Relaxed crystal structures

Ca15Bi32SnO64 (Cm), no spin, relaxed in r2SCAN+rVV10:
{"group": "Cm", "cell": {"a": 22.235, "b": 14.092, "c": 13.471, "beta": 115.91}, "sites": [["Sn", "2a", -0.0021, 0, 0.0203], ["Ca", "2a", 0.2294, 0, 0.4713], ["Ca", "2a", 0.4902, 0, 0.9874], ["Ca", "2a", 0.7291, 0, 0.4713], ["Ca", "4b", 0.234, 0.1256, 0.9759], ["Ca", "4b", 0.234, 0.3761, 0.9737], ["Ca", "4b", 0.2368, 0.2503, 0.4822], ["Ca", "4b", 0.482, 0.249, 0.9778], ["Ca", "4b", 0.4849, 0.1249, 0.4839], ["Ca", "4b", 0.4847, 0.3745, 0.4855], ["Bi", "2a", 0.0538, 0, 0.3388], ["Bi", "2a", 0.3173, 0, 0.8472], ["Bi", "2a", 0.403, 0, 0.6137], ["Bi", "2a", 0.5581, 0, 0.3422], ["Bi", "2a", 0.6634, 0, 0.1177], ["Bi", "2a", 0.8201, 0, 0.8507], ["Bi", "2a", 0.8984, 0, 0.6085], ["Bi", "4b", 0.0587, 0.1234, 0.844], ["Bi", "4b", 0.0598, 0.3757, 0.8407], ["Bi", "4b", 0.0628, 0.251, 0.3486], ["Bi", "4b", 0.156, 0.2506, 0.1083], ["Bi", "4b", 0.1583, 0.1244, 0.6166], ["Bi", "4b", 0.1595, 0.3766, 0.6189], ["Bi", "4b", 0.3097, 0.2484, 0.8351], ["Bi", "4b", 0.3121, 0.1263, 0.343], ["Bi", "4b", 0.3116, 0.3749, 0.3406], ["Bi", "4b", 0.4085, 0.2506, 0.6219], ["Bi", "4b", 0.407, 0.124, 0.1171], ["Bi", "4b", 0.4036, 0.369, 0.1234], ["Bi", "2a", 0.1626, 0, 0.1195], ["O", "2a", 0.0597, 0, 0.5023], ["O", "2a", 0.1568, 0, 0.9542], ["O", "2a", 0.222, 0, 0.6367], ["O", "2a", 0.2463, 0, 0.3134], ["O", "2a", 0.311, 0, -0.0006], ["O", "2a", 0.4075, 0, 0.4591], ["O", "2a", 0.4741, 0, 0.1465], ["O", "2a", 0.4957, 0, 0.8203], ["O", "2a", 0.5631, 0, 0.5064], ["O", "2a", 0.6559, 0, 0.9508], ["O", "2a", 0.7237, 0, 0.638], ["O", "2a", 0.7455, 0, 0.3137], ["O", "2a", 0.8127, 0, 0.0023], ["O", "2a", 0.9063, 0, 0.4579], ["O", "2a", 0.9604, 0, 0.1653], ["O", "2a", 0.9965, 0, 0.8497], ["O", "4b", 0.0684, 0.1447, 1.0066], ["O", "4b", 0.0625, 0.251, 0.5068], ["O", "4b", 0.0617, 0.371, 0.0008], ["O", "4b", 0.1572, 0.3709, 0.4584], ["O", "4b", 0.1561, 0.1298, 0.4561], ["O", "4b", 0.1586, 0.2517, 0.9514], ["O", "4b", 0.2254, 0.1274, 0.1407], ["O", "4b", 0.228, 0.3789, 0.1394], ["O", "4b", 0.2254, 0.2493, 0.6454], ["O", "4b", 0.2484, 0.2512, 0.3213], ["O", "4b", 0.248, 0.1258, 0.8148], ["O", "4b", 0.2505, 0.376, 0.8157], ["O", "4b", 0.3112, 0.3809, 0.5011], ["O", "4b", 0.3104, 0.1209, 0.501], ["O", "4b", 0.313, 0.2507, -0.0026], ["O", "4b", 0.4077, 0.1187, 0.9581], ["O", "4b", 0.4079, 0.2506, 0.4616], ["O", "4b", 0.4177, 0.3898, 0.9734], ["O", "4b", 0.4707, 0.3781, 0.6466], ["O", "4b", 0.471, 0.125, 0.644], ["O", "4b", 0.4706, 0.248, 0.1401], ["O", "4b", 0.493, 0.2505, 0.814], ["O", "4b", 0.4945, 0.1238, 0.32], ["O", "4b", 0.4935, 0.3699, 0.3204]]}
